Relaxed structures from a DFT study of C on Cl's site in free-standing monolayer BiOCl

They can include metastable forms and reference structures, such as a clean host or a free molecule. Learned potentials proposed many of the starting structures, and made any amorphous part.

A slab (Bi50CCl49O50, charge +1), relaxed in rev-vdW-DF2:
150
Lattice="19.3842 0 0 0 19.3842 0 0 0 21" pbc="T T F"
Cl 11.632 0.025 7.737
Cl 15.519 0.019 7.741
Cl 0.021 0.067 7.742
Cl 7.76 0.129 7.661
Cl 0.007 3.87 7.654
Cl 3.808 3.854 7.742
Cl 7.704 3.86 7.747
Cl 11.62 3.889 7.737
Cl 15.511 3.878 7.733
Cl 3.858 7.742 7.741
Cl 7.717 7.72 7.743
Cl 11.621 7.736 7.733
Cl 15.518 7.742 7.73
Cl -0.001 7.75 7.733
Cl 3.853 11.628 7.737
Cl 7.753 11.601 7.725
Cl 11.653 11.607 7.725
Cl 15.524 11.639 7.733
Cl 19.372 11.641 7.736
Cl 3.748 15.5 7.661
Cl 7.797 15.464 7.73
Cl 11.66 15.508 7.725
Cl 15.54 15.543 7.743
Cl 0.016 15.555 7.747
Cl 3.901 19.358 7.732
Bi 1.786 2.093 8.893
Bi 5.917 1.821 9.107
Bi 9.702 1.929 9.122
Bi 13.542 1.945 9.124
Bi 17.383 1.938 9.11
Bi 5.809 5.792 9.126
Bi 9.69 5.814 9.117
Bi 13.549 5.819 9.121
Bi 1.939 5.879 9.109
Bi 17.404 5.858 9.115
Bi 1.931 9.72 9.123
Bi 5.809 9.695 9.113
Bi 9.693 9.694 9.109
Bi 13.569 9.692 9.116
Bi 17.441 9.713 9.121
Bi 1.948 13.559 9.122
Bi 5.845 13.574 9.127
Bi 9.697 13.565 9.095
Bi 13.568 13.569 9.109
Bi 17.447 13.572 9.117
Bi 2.057 17.344 9.106
Bi 9.688 17.416 9.127
Bi 13.568 17.452 9.114
Bi 17.471 17.454 9.126
Bi 5.771 17.491 9.167
O 0.011 1.944 10.348
O 1.933 3.866 10.347
O 3.89 17.304 10.327
O 5.957 19.371 10.327
O 9.667 -0.001 10.398
O 13.55 0.006 10.404
O 17.425 0.024 10.426
O 11.622 1.946 10.414
O 15.489 1.948 10.406
O 7.761 1.97 10.405
O 5.729 3.826 10.42
O 9.687 3.893 10.415
O 13.559 3.887 10.409
O 17.444 3.884 10.392
O 3.853 5.836 10.426
O 7.716 5.79 10.401
O 11.621 5.824 10.399
O 15.504 5.819 10.401
O 19.377 5.818 10.392
O 9.67 7.744 10.402
O 1.929 7.772 10.406
O 5.799 7.751 10.399
O 13.571 7.752 10.406
O 17.442 7.757 10.401
O 3.87 9.711 10.403
O 7.746 9.685 10.394
O 11.633 9.676 10.39
O 15.509 9.69 10.406
O 19.374 9.703 10.408
O 1.931 11.639 10.413
O 5.812 11.637 10.397
O 9.708 11.611 10.391
O 13.584 11.628 10.39
O 17.437 11.64 10.399
O 7.775 13.532 10.376
O 3.878 13.594 10.398
O 11.65 13.554 10.392
O 15.517 13.591 10.402
O 19.368 13.574 10.414
O 1.907 15.5 10.405
O 5.859 15.472 10.429
O 9.729 15.486 10.376
O 13.577 15.515 10.394
O 17.471 15.544 10.401
O 7.789 17.402 10.429
O 11.624 17.449 10.397
O 0.05 17.531 10.42
O 15.51 17.462 10.4
O 2.117 0.189 10.525
O 3.683 1.758 10.526
C 3.08 0.794 11.197
Bi 19.348 3.914 11.612
Bi 15.445 0.004 11.696
Bi 19.271 0.003 11.7
Bi 7.764 3.877 11.673
Bi 11.613 3.88 11.702
Bi 15.479 3.891 11.688
Bi 3.876 3.992 11.7
Bi 3.873 7.817 11.695
Bi 7.747 7.771 11.669
Bi 11.623 7.757 11.683
Bi 15.492 7.769 11.691
Bi 19.37 7.783 11.688
Bi 7.763 11.636 11.675
Bi 11.631 11.631 11.673
Bi 15.504 11.639 11.683
Bi 19.381 11.649 11.702
Bi 3.884 11.676 11.686
Bi -0.001 15.499 11.673
Bi 7.765 15.497 11.716
Bi 11.626 15.498 11.676
Bi 15.491 15.515 11.67
Bi 3.934 15.569 11.672
Bi 7.692 19.327 11.673
Bi 11.586 19.377 11.686
Cl 17.472 1.932 13.077
Cl 9.696 1.979 13.069
Cl 13.569 1.952 13.076
Cl 1.943 5.79 13.076
Cl 5.696 5.758 13.081
Cl 9.664 5.809 13.069
Cl 13.576 5.815 13.073
Cl 17.478 5.783 13.059
Cl 1.926 9.691 13.075
Cl 5.805 9.678 13.069
Cl 9.684 9.665 13.06
Cl 13.58 9.68 13.067
Cl 17.446 9.685 13.073
Cl 5.845 13.52 13.074
Cl 9.74 13.52 13.068
Cl 1.898 13.564 13.069
Cl 13.595 13.576 13.06
Cl 17.452 13.595 13.069
Cl 5.988 17.273 13.096
Cl 9.741 17.416 13.074
Cl 13.582 17.456 13.069
Cl 17.501 17.563 13.081
Cl 5.751 2.015 13.172
Cl 1.86 17.506 13.172
Bi 3.499 0.376 13.346

A slab (Bi50CCl49O50, net moment 1 μB), relaxed in r2SCAN+rVV10:
150
Lattice="19.2536 0 0 0 19.2536 0 0 0 21" pbc="T T F"
Cl 0.017 19.16 7.612
Cl 19.129 3.813 7.693
Cl 3.931 3.887 7.75
Cl 0.015 15.382 7.746
Cl 3.865 15.371 7.741
Cl 7.714 15.376 7.744
Cl 11.55 15.385 7.75
Cl 15.401 15.397 7.741
Cl 3.928 19.19 7.701
Cl 11.562 0.02 7.773
Cl 7.714 3.9 7.791
Cl 11.57 3.866 7.814
Cl 15.409 3.914 7.843
Cl 3.786 7.639 7.849
Cl 7.667 7.674 7.817
Cl 11.557 7.681 7.786
Cl 15.441 7.672 7.841
Cl 0.016 11.524 7.79
Cl 3.838 11.505 7.791
Cl 7.677 11.511 7.778
Cl 11.545 11.533 7.765
Cl 15.423 11.539 7.766
Cl 7.738 19.239 7.774
Cl 15.377 19.25 7.774
Cl 0.011 7.657 7.86
Bi 1.857 1.736 8.942
Bi 9.628 13.461 9.147
Bi 13.468 13.469 9.141
Bi 17.33 13.47 9.143
Bi 1.956 17.262 9.089
Bi 5.824 17.302 9.113
Bi 9.637 17.323 9.139
Bi 13.467 17.326 9.136
Bi 17.29 17.316 9.107
Bi 9.624 1.92 9.171
Bi 13.491 1.928 9.184
Bi 5.739 1.976 9.17
Bi 17.373 1.988 9.176
Bi 5.76 5.733 9.222
Bi 1.919 5.824 9.228
Bi 9.625 5.781 9.186
Bi 13.488 5.787 9.204
Bi 1.926 9.631 9.221
Bi 5.772 9.604 9.21
Bi 9.62 9.613 9.174
Bi 13.475 9.623 9.172
Bi 17.312 9.623 9.202
Bi 1.934 13.453 9.153
Bi 5.783 13.453 9.157
Bi 17.356 5.751 9.292
O 1.788 3.686 10.03
O 0.021 1.694 10.202
O 0.011 17.344 10.349
O 2.003 19.222 10.333
O 7.708 1.909 10.448
O 11.558 1.932 10.439
O 3.903 1.952 10.448
O 5.837 3.847 10.439
O 9.64 7.705 10.444
O 13.454 7.708 10.437
O 7.687 9.617 10.44
O 11.552 9.636 10.432
O 15.398 9.665 10.43
O 5.77 11.541 10.44
O 9.618 11.539 10.426
O 13.47 11.56 10.421
O 17.336 11.569 10.434
O 0.006 13.485 10.413
O 3.857 13.469 10.419
O 7.704 13.459 10.417
O 11.546 13.467 10.406
O 15.405 13.482 10.399
O 1.937 15.402 10.393
O 5.794 15.384 10.4
O 9.631 15.387 10.402
O 13.469 15.388 10.402
O 17.332 15.411 10.39
O 3.884 17.307 10.38
O 7.721 17.309 10.397
O 11.555 17.32 10.415
O 15.385 17.308 10.394
O 5.785 19.219 10.401
O 9.648 19.246 10.413
O 13.477 19.247 10.417
O 17.29 19.207 10.411
O 15.394 1.937 10.481
O 9.617 3.845 10.456
O 13.492 3.853 10.484
O 7.712 5.783 10.472
O 11.549 5.763 10.46
O 15.42 5.77 10.517
O 1.92 7.706 10.517
O 5.735 7.675 10.497
O 17.33 7.724 10.516
O 0.001 9.645 10.48
O 3.844 9.617 10.492
O 1.93 11.56 10.45
O 17.382 3.822 10.555
O 3.777 5.666 10.572
O 0.005 5.783 10.646
C 1.778 3.512 11.364
Bi 19.228 19.232 11.548
Bi 3.909 19.216 11.583
Bi 7.728 3.834 11.713
Bi 15.366 3.82 11.743
Bi 11.547 3.85 11.721
Bi 7.7 7.683 11.743
Bi 11.55 7.705 11.707
Bi 7.709 11.544 11.698
Bi 3.857 11.563 11.719
Bi 11.55 11.551 11.693
Bi 15.392 11.567 11.687
Bi 19.243 11.599 11.713
Bi 0.003 15.421 11.663
Bi 3.868 15.4 11.676
Bi 7.712 15.392 11.67
Bi 11.553 15.393 11.674
Bi 15.399 15.399 11.663
Bi 7.716 19.241 11.689
Bi 11.555 19.243 11.685
Bi 15.402 19.23 11.686
Bi 3.857 7.701 11.775
Bi 15.394 7.717 11.766
Bi 19.24 7.799 11.799
Bi 3.954 3.811 11.928
Bi 19.053 4.154 12.198
Cl 1.946 17.3 13.041
Cl 17.348 17.314 13.041
Cl 17.364 1.793 13.112
Cl 9.635 1.889 13.093
Cl 13.478 1.915 13.112
Cl 9.634 5.781 13.108
Cl 13.445 5.786 13.108
Cl 5.763 9.642 13.11
Cl 9.629 9.649 13.097
Cl 1.931 9.677 13.136
Cl 13.455 9.677 13.101
Cl 17.305 9.724 13.113
Cl 1.92 13.517 13.074
Cl 5.777 13.488 13.079
Cl 9.622 13.478 13.073
Cl 13.475 13.495 13.071
Cl 17.347 13.521 13.068
Cl 5.773 17.305 13.051
Cl 9.638 17.312 13.069
Cl 13.478 17.305 13.068
Cl 5.873 1.755 13.175
Cl 5.899 5.93 13.208
Cl 1.829 5.891 13.385
Cl 17.06 6.17 13.388

A slab (Bi50CCl49O50, net moment 3 μB), relaxed in rev-vdW-DF2:
150
Lattice="19.3842 0 0 0 19.3842 0 0 0 21" pbc="T T F"
Cl 3.885 3.884 7.802
Cl 7.763 3.882 7.831
Cl 11.63 3.88 7.842
Cl 15.497 3.883 7.831
Cl 19.375 3.885 7.802
Cl 3.881 7.763 7.831
Cl 7.755 7.755 7.844
Cl 11.63 7.756 7.846
Cl 15.504 7.757 7.843
Cl 19.378 7.764 7.83
Cl 3.879 11.629 7.842
Cl 7.755 11.629 7.846
Cl 11.63 11.63 7.849
Cl 15.505 11.63 7.846
Cl 19.382 11.63 7.842
Cl 3.883 15.496 7.832
Cl 7.757 15.503 7.844
Cl 11.631 15.505 7.847
Cl 15.505 15.505 7.844
Cl 19.379 15.497 7.831
Cl 3.886 19.374 7.804
Cl 7.765 19.378 7.831
Cl 11.631 19.382 7.842
Cl 15.497 19.379 7.831
Cl 19.376 19.375 7.803
Bi 1.939 1.938 9.163
Bi 5.827 1.939 9.205
Bi 9.695 1.939 9.237
Bi 13.567 1.938 9.237
Bi 17.434 1.939 9.204
Bi 1.939 5.828 9.204
Bi 5.812 5.811 9.231
Bi 9.693 5.815 9.239
Bi 13.569 5.814 9.238
Bi 17.45 5.811 9.231
Bi 1.939 9.694 9.237
Bi 5.815 9.693 9.239
Bi 9.692 9.692 9.243
Bi 13.57 9.691 9.242
Bi 17.447 9.693 9.238
Bi 1.938 13.567 9.237
Bi 5.814 13.57 9.239
Bi 9.691 13.571 9.243
Bi 13.57 13.57 9.242
Bi 17.447 13.569 9.238
Bi 1.938 17.435 9.205
Bi 5.811 17.45 9.232
Bi 9.692 17.447 9.239
Bi 13.569 17.447 9.239
Bi 17.45 17.45 9.231
O 1.939 0 10.45
O 0 1.939 10.449
O 3.877 1.938 10.45
O 1.939 3.877 10.449
O 5.81 0.008 10.501
O 9.691 0.001 10.519
O 13.571 0.001 10.519
O 17.452 0.008 10.501
O 7.751 1.938 10.507
O 11.63 1.939 10.519
O 15.51 1.938 10.507
O 5.81 3.869 10.501
O 9.691 3.876 10.519
O 13.571 3.877 10.518
O 17.452 3.869 10.5
O 0.008 5.81 10.5
O 3.869 5.81 10.501
O 7.749 5.812 10.515
O 11.63 5.815 10.521
O 15.511 5.812 10.514
O 5.812 7.75 10.515
O 17.449 7.75 10.514
O 1.938 7.751 10.507
O 9.69 7.752 10.523
O 13.571 7.752 10.523
O 0.001 9.69 10.518
O 3.876 9.69 10.519
O 7.752 9.69 10.523
O 11.631 9.691 10.524
O 15.509 9.69 10.522
O 1.939 11.63 10.519
O 5.814 11.63 10.521
O 9.691 11.63 10.525
O 13.57 11.63 10.524
O 17.447 11.631 10.521
O 0.001 13.57 10.519
O 3.876 13.57 10.519
O 7.752 13.57 10.523
O 11.631 13.57 10.524
O 15.509 13.571 10.522
O 1.938 15.51 10.507
O 5.812 15.511 10.515
O 9.691 15.509 10.523
O 13.571 15.509 10.522
O 17.45 15.511 10.515
O 7.75 17.449 10.515
O 11.631 17.447 10.521
O 15.511 17.449 10.515
O 0.008 17.452 10.501
O 3.869 17.451 10.501
Bi 0.032 0.033 11.764
Bi 3.843 0.034 11.765
Bi 7.742 0.001 11.79
Bi 11.63 0 11.8
Bi 15.518 0 11.79
Bi 0.034 3.843 11.765
Bi 3.843 3.844 11.765
Bi 7.743 3.877 11.79
Bi 11.631 3.877 11.8
Bi 15.519 3.876 11.79
Bi 0.001 7.743 11.79
Bi 3.878 7.744 11.79
Bi 7.751 7.751 11.799
Bi 11.631 7.752 11.802
Bi 15.511 7.75 11.799
Bi 0 11.631 11.8
Bi 3.877 11.631 11.8
Bi 7.752 11.631 11.803
Bi 11.631 11.631 11.803
Bi 15.509 11.631 11.802
Bi 0 15.518 11.79
Bi 3.875 15.519 11.79
Bi 7.75 15.511 11.799
Bi 11.63 15.509 11.802
Bi 15.51 15.51 11.798
C 1.937 1.941 12.777
Cl 5.778 1.939 13.181
Cl 9.685 1.938 13.191
Cl 13.575 1.94 13.191
Cl 17.483 1.939 13.181
Cl 1.938 5.778 13.181
Cl 5.798 5.799 13.179
Cl 9.685 5.811 13.194
Cl 13.575 5.812 13.194
Cl 17.462 5.8 13.179
Cl 1.938 9.685 13.191
Cl 5.811 9.685 13.194
Cl 9.688 9.688 13.198
Cl 13.572 9.689 13.198
Cl 17.45 9.686 13.193
Cl 1.94 13.576 13.191
Cl 5.811 13.574 13.194
Cl 9.689 13.571 13.198
Cl 13.573 13.572 13.197
Cl 17.451 13.575 13.193
Cl 9.686 17.45 13.193
Cl 1.939 17.482 13.181
Cl 5.799 17.462 13.179
Cl 13.576 17.451 13.193
Cl 17.463 17.463 13.179

A slab (Bi50CCl49O50, charge -1, net moment 2 μB), relaxed in rev-vdW-DF2:
150
Lattice="19.3842 0 0 0 19.3842 0 0 0 21" pbc="T T F"
Cl 0.004 0.001 7.796
Cl 7.805 0.016 7.785
Cl 11.629 -0.001 7.823
Cl 3.872 3.868 7.797
Cl 7.777 3.897 7.812
Cl 11.632 3.878 7.822
Cl 15.457 3.86 7.786
Cl 19.376 3.881 7.79
Cl 0.015 7.801 7.786
Cl 3.894 7.775 7.812
Cl 7.754 7.754 7.814
Cl 11.628 7.756 7.812
Cl 15.487 7.773 7.822
Cl 0.001 11.628 7.822
Cl 3.878 11.631 7.822
Cl 7.755 11.627 7.813
Cl 11.631 11.63 7.811
Cl 15.505 11.633 7.813
Cl 3.861 15.458 7.786
Cl 7.775 15.486 7.823
Cl 11.634 15.506 7.813
Cl 15.506 15.506 7.815
Cl 19.364 15.483 7.812
Cl 3.885 19.376 7.789
Cl 15.483 19.364 7.813
Bi 1.94 1.942 9.163
Bi 5.835 1.896 9.22
Bi 9.691 1.932 9.231
Bi 13.571 1.944 9.231
Bi 17.426 1.981 9.219
Bi 1.898 5.838 9.22
Bi 5.816 5.815 9.207
Bi 9.705 5.812 9.219
Bi 13.587 5.818 9.23
Bi 1.933 9.693 9.23
Bi 5.814 9.706 9.219
Bi 9.698 9.697 9.223
Bi 13.576 9.685 9.222
Bi 17.443 9.676 9.231
Bi 1.942 13.572 9.231
Bi 5.817 13.587 9.23
Bi 9.685 13.577 9.223
Bi 13.565 13.565 9.223
Bi 17.447 13.559 9.22
Bi 1.98 17.428 9.219
Bi 9.675 17.444 9.231
Bi 13.557 17.448 9.221
Bi 17.448 17.449 9.208
Bi 17.489 5.774 9.269
Bi 5.772 17.489 9.269
O 5.874 0.013 10.468
O 9.678 0 10.506
O 11.63 1.938 10.513
O 15.499 1.916 10.511
O 19.375 1.922 10.457
O 3.886 1.954 10.457
O 7.762 1.96 10.511
O 1.954 3.885 10.458
O 5.824 3.88 10.491
O 9.701 3.888 10.509
O 13.583 3.876 10.507
O 17.387 3.863 10.466
O 3.879 5.824 10.492
O 7.756 5.817 10.494
O 11.638 5.817 10.505
O 15.502 5.829 10.522
O 0.015 5.874 10.467
O 1.96 7.762 10.511
O 5.816 7.755 10.495
O 9.693 7.755 10.5
O 13.563 7.759 10.504
O 17.431 7.76 10.522
O 0 9.677 10.506
O 3.888 9.701 10.509
O 7.754 9.693 10.5
O 11.629 9.694 10.502
O 15.502 9.698 10.504
O 1.938 11.63 10.512
O 5.816 11.638 10.505
O 9.694 11.629 10.502
O 13.567 11.632 10.502
O 17.445 11.623 10.505
O 3.876 13.584 10.506
O 7.759 13.563 10.504
O 11.632 13.567 10.502
O 15.506 13.568 10.501
O 19.374 13.559 10.509
O 1.916 15.5 10.511
O 5.83 15.502 10.522
O 9.698 15.501 10.505
O 13.568 15.506 10.501
O 17.444 15.505 10.495
O 3.863 17.386 10.466
O 7.76 17.431 10.523
O 11.623 17.445 10.507
O 15.506 17.444 10.495
O 19.382 17.438 10.492
O 1.923 19.375 10.457
O 13.559 19.373 10.51
O 17.437 19.382 10.492
Bi 3.904 3.905 11.741
Bi 19.361 19.363 11.741
Bi 11.611 0 11.79
Bi 7.773 3.888 11.772
Bi 11.652 3.877 11.789
Bi 15.563 3.892 11.774
Bi 15.513 7.75 11.806
Bi 19.372 7.701 11.772
Bi 3.89 7.776 11.772
Bi 7.76 7.759 11.772
Bi 11.638 7.753 11.781
Bi -0.001 11.612 11.789
Bi 7.754 11.638 11.781
Bi 11.631 11.631 11.78
Bi 15.508 11.625 11.782
Bi 3.877 11.653 11.789
Bi 7.749 15.513 11.806
Bi 11.624 15.508 11.782
Bi 15.503 15.504 11.773
Bi 19.373 15.492 11.772
Bi 3.89 15.564 11.773
Bi 7.698 19.371 11.774
Bi 15.489 19.374 11.773
Bi 3.602 0.276 11.977
Bi 0.274 3.606 11.976
C 1.935 1.937 12.648
Cl 13.558 1.916 13.194
Cl 17.503 1.923 13.214
Cl 5.755 1.951 13.215
Cl 9.702 1.963 13.195
Cl 1.95 5.751 13.214
Cl 5.807 5.808 13.189
Cl 9.688 5.822 13.191
Cl 13.548 5.831 13.198
Cl 17.381 5.877 13.197
Cl 1.961 9.701 13.195
Cl 5.819 9.687 13.191
Cl 9.686 9.687 13.192
Cl 13.554 9.706 13.198
Cl 17.43 9.712 13.198
Cl 5.832 13.547 13.198
Cl 1.915 13.556 13.194
Cl 9.706 13.553 13.198
Cl 13.573 13.573 13.192
Cl 17.441 13.57 13.19
Cl 5.878 17.384 13.195
Cl 9.712 17.428 13.199
Cl 13.572 17.44 13.192
Cl 1.925 17.503 13.215
Cl 17.452 17.45 13.189

A slab (Bi50CCl49O50, charge -2, net moment 1 μB), relaxed in rev-vdW-DF2:
150
Lattice="19.3842 0 0 0 19.3842 0 0 0 21" pbc="T T F"
Cl 3.883 3.882 7.757
Cl 7.818 3.887 7.783
Cl 11.631 3.883 7.82
Cl 15.444 3.883 7.782
Cl 19.381 3.881 7.758
Cl 3.884 7.819 7.782
Cl 7.772 7.773 7.819
Cl 11.632 7.76 7.808
Cl 15.49 7.774 7.819
Cl 19.38 7.82 7.781
Cl 3.882 11.633 7.82
Cl 7.76 11.631 7.808
Cl 11.631 11.631 7.806
Cl 15.504 11.631 7.808
Cl 19.382 11.633 7.821
Cl 3.885 15.444 7.782
Cl 19.38 15.444 7.783
Cl 7.775 15.489 7.819
Cl 11.632 15.503 7.808
Cl 15.49 15.49 7.819
Cl 3.886 19.379 7.759
Cl 7.822 19.38 7.781
Cl 11.631 19.382 7.821
Cl 15.443 19.38 7.783
Cl 19.381 19.38 7.759
Bi 1.937 1.94 9.116
Bi 5.854 1.937 9.217
Bi 9.694 1.939 9.243
Bi 13.571 1.94 9.244
Bi 17.409 1.941 9.221
Bi 9.686 5.815 9.235
Bi 13.578 5.816 9.236
Bi 1.938 5.857 9.217
Bi 1.94 9.695 9.243
Bi 5.816 9.687 9.236
Bi 9.689 9.689 9.234
Bi 13.574 9.689 9.234
Bi 17.447 9.686 9.236
Bi 1.94 13.572 9.244
Bi 5.816 13.578 9.237
Bi 9.689 13.574 9.233
Bi 13.574 13.574 9.233
Bi 17.448 13.578 9.236
Bi 1.94 17.411 9.221
Bi 9.685 17.448 9.236
Bi 13.577 17.448 9.236
Bi 5.767 5.767 9.264
Bi 17.498 5.766 9.268
Bi 5.764 17.498 9.267
Bi 17.497 17.498 9.267
O 3.897 1.941 10.409
O 19.369 1.939 10.411
O 1.941 3.897 10.409
O 1.939 19.369 10.412
O 5.867 0.023 10.473
O 17.398 0.023 10.476
O 7.773 1.942 10.52
O 11.632 1.94 10.526
O 15.49 1.939 10.521
O 5.861 3.857 10.476
O 9.69 3.888 10.517
O 13.575 3.887 10.517
O 17.399 3.857 10.475
O 7.756 5.826 10.518
O 11.632 5.82 10.514
O 15.506 5.827 10.52
O 0.024 5.866 10.473
O 3.856 5.861 10.476
O 1.941 7.774 10.519
O 5.825 7.757 10.518
O 9.697 7.759 10.512
O 13.566 7.76 10.512
O 17.437 7.758 10.52
O 3.887 9.691 10.517
O 7.758 9.697 10.512
O 11.631 9.695 10.511
O 15.505 9.697 10.512
O 19.377 9.689 10.517
O 1.94 11.633 10.526
O 5.82 11.632 10.515
O 9.695 11.631 10.511
O 13.568 11.631 10.511
O 17.445 11.632 10.514
O 3.887 13.575 10.517
O 7.76 13.566 10.513
O 11.632 13.567 10.511
O 15.504 13.566 10.512
O 19.376 13.574 10.517
O 1.94 15.491 10.522
O 5.828 15.506 10.52
O 9.698 15.504 10.512
O 13.565 15.504 10.512
O 17.436 15.506 10.52
O 0.022 17.398 10.475
O 3.857 17.398 10.475
O 7.759 17.437 10.52
O 11.632 17.445 10.515
O 15.506 17.437 10.52
O 9.689 19.377 10.517
O 13.574 19.377 10.517
Bi 11.631 0 11.8
Bi 7.719 3.895 11.769
Bi 11.633 3.879 11.799
Bi 15.548 3.897 11.769
Bi 3.896 7.72 11.769
Bi 19.368 7.718 11.768
Bi 7.752 7.751 11.799
Bi 11.632 7.752 11.788
Bi 15.512 7.752 11.801
Bi 0 11.632 11.799
Bi 3.879 11.634 11.8
Bi 7.752 11.632 11.788
Bi 11.631 11.632 11.785
Bi 15.511 11.632 11.788
Bi 3.895 15.549 11.769
Bi 7.751 15.512 11.801
Bi 11.631 15.511 11.788
Bi 15.512 15.511 11.801
Bi 19.367 15.546 11.77
Bi 7.716 19.368 11.769
Bi 15.545 19.367 11.77
Bi 0.212 0.214 11.905
Bi 3.659 0.226 11.909
Bi 0.224 3.663 11.907
Bi 3.681 3.682 11.889
C 1.942 1.944 12.509
Cl 5.725 1.945 13.243
Cl 9.714 1.942 13.216
Cl 13.548 1.94 13.216
Cl 17.539 1.939 13.243
Cl 1.943 5.722 13.243
Cl 9.707 5.835 13.216
Cl 13.556 5.835 13.217
Cl 5.861 5.862 13.213
Cl 17.399 5.865 13.212
Cl 1.941 9.713 13.216
Cl 5.833 9.706 13.216
Cl 9.7 9.7 13.219
Cl 13.562 9.701 13.219
Cl 17.43 9.707 13.216
Cl 1.94 13.548 13.217
Cl 5.835 13.554 13.217
Cl 9.702 13.56 13.22
Cl 13.562 13.56 13.219
Cl 17.429 13.555 13.217
Cl 5.868 17.399 13.213
Cl 9.709 17.43 13.216
Cl 13.554 17.43 13.216
Cl 17.396 17.396 13.215
Cl 1.939 17.537 13.243
